Relaxed structures: P-3m1 PdTe2(0001) on P-6m2 WC(10-10)

3 cells of PdTe2(0001) on 5 of WC(10-10), with [11-20] along [1-213]; the film is strained by +0.4% and −4.1% in the plane and +2.7% along its normal. The learned potential PET-MAD placed the film on the substrate, for up to three pairs of terminations. DFT then relaxed up to 6 Å on each side of the interface, with the rest of the substrate held and the rest of the film rigid, and the same atoms of each slab alone.

The interface (25 C, 9 Pd, 18 Te and 25 W atoms), relaxed in r2SCAN+rVV10:
77
Lattice="2.8329 2.9049 0 -8.4986 5.8098 0 0 0 40.32" pbc="T T F"
W -2.835 2.905 7.064
W -0.002 2.905 7.064
W 2.83 2.904 7.064
W -5.668 5.809 7.064
W -2.835 5.809 7.064
C -1.42 1.452 7.79
C 1.413 1.452 7.79
C -4.253 4.357 7.79
C -1.42 4.357 7.79
C -4.253 7.262 7.79
W -0.001 1.452 9.495
W -5.667 4.357 9.495
W -2.834 4.357 9.495
W -0.001 4.357 9.495
W -5.667 7.262 9.495
C -1.421 2.905 10.351
C 1.411 2.905 10.351
C -7.087 5.81 10.351
C -4.254 5.81 10.351
C -1.422 5.81 10.351
W 0 0 12.025
W -2.833 2.905 12.025
W 0 2.905 12.025
W -5.666 5.81 12.025
W -2.833 5.81 12.025
C -1.416 1.452 12.864
C 1.416 1.452 12.864
C -4.249 4.357 12.864
C -1.416 4.357 12.864
C -4.249 7.262 12.864
W 0 1.452 14.539
W -5.666 4.358 14.536
W -2.831 4.357 14.538
W 0.001 4.361 14.542
W -5.667 7.259 14.539
C -4.248 2.906 15.371
C -1.415 2.913 15.382
C 1.418 2.904 15.368
C -7.085 5.799 15.374
C -4.25 5.811 15.371
W 0.006 2.916 17.047
W -2.829 5.811 17.038
W -5.676 8.697 17.041
W -2.825 2.926 17.076
W -5.669 5.786 17.062
C 1.374 1.442 17.736
C -4.248 4.359 17.686
C -1.374 1.452 17.759
C -1.41 4.381 17.804
C -4.26 7.242 17.808
Te 0.045 1.497 19.662
Te -0.993 5.184 19.834
Te -4.667 6.387 19.799
Pd -6.253 7.958 21.238
Pd -1.529 3.036 21.342
Pd -5.329 3.988 21.306
Te 0.713 3.728 22.718
Te -6.834 5.726 22.655
Te -3.193 4.607 22.756
Te -0.028 1.521 25.097
Te -0.973 5.394 25.097
Te -4.75 6.362 25.097
Pd -1.608 3.171 26.512
Pd -5.386 4.139 26.512
Pd -6.33 8.012 26.512
Te 0.589 3.852 27.926
Te -3.188 4.82 27.926
Te -6.965 5.789 27.926
Te -0.059 1.643 30.421
Te -1.003 5.517 30.421
Te -4.78 6.485 30.421
Pd 2.138 2.329 31.811
Pd -1.64 3.297 31.811
Pd -5.417 4.266 31.811
Te 0.557 3.986 33.228
Te -3.22 4.954 33.228
Te -6.997 5.923 33.228

The strained slab of P-3m1 PdTe2(0001) alone (9 Pd and 18 Te atoms), relaxed in r2SCAN+rVV10:
27
Lattice="2.8329 2.9049 0 -8.4986 5.8098 0 0 0 26.88" pbc="T T F"
Te 0.036 1.38 6.726
Te -0.907 5.255 6.726
Te -4.684 6.225 6.724
Pd -1.545 3.038 8.143
Pd -5.322 4.006 8.142
Pd -6.267 7.879 8.143
Te 0.648 3.724 9.534
Te -3.128 4.69 9.531
Te -6.906 5.659 9.531
Te 0.009 1.532 12.025
Te -0.935 5.406 12.025
Te -4.712 6.374 12.025
Pd -1.571 3.183 13.439
Pd -5.348 4.151 13.439
Pd -6.292 8.024 13.439
Te 0.627 3.864 14.854
Te -3.15 4.832 14.854
Te -6.927 5.801 14.854
Te -0.021 1.655 17.348
Te -3.798 2.624 17.348
Te -4.742 6.497 17.348
Pd 2.175 2.341 18.739
Pd -1.602 3.309 18.739
Pd -5.379 4.277 18.739
Te 0.595 3.998 20.156
Te -3.182 4.966 20.156
Te -6.96 5.934 20.156
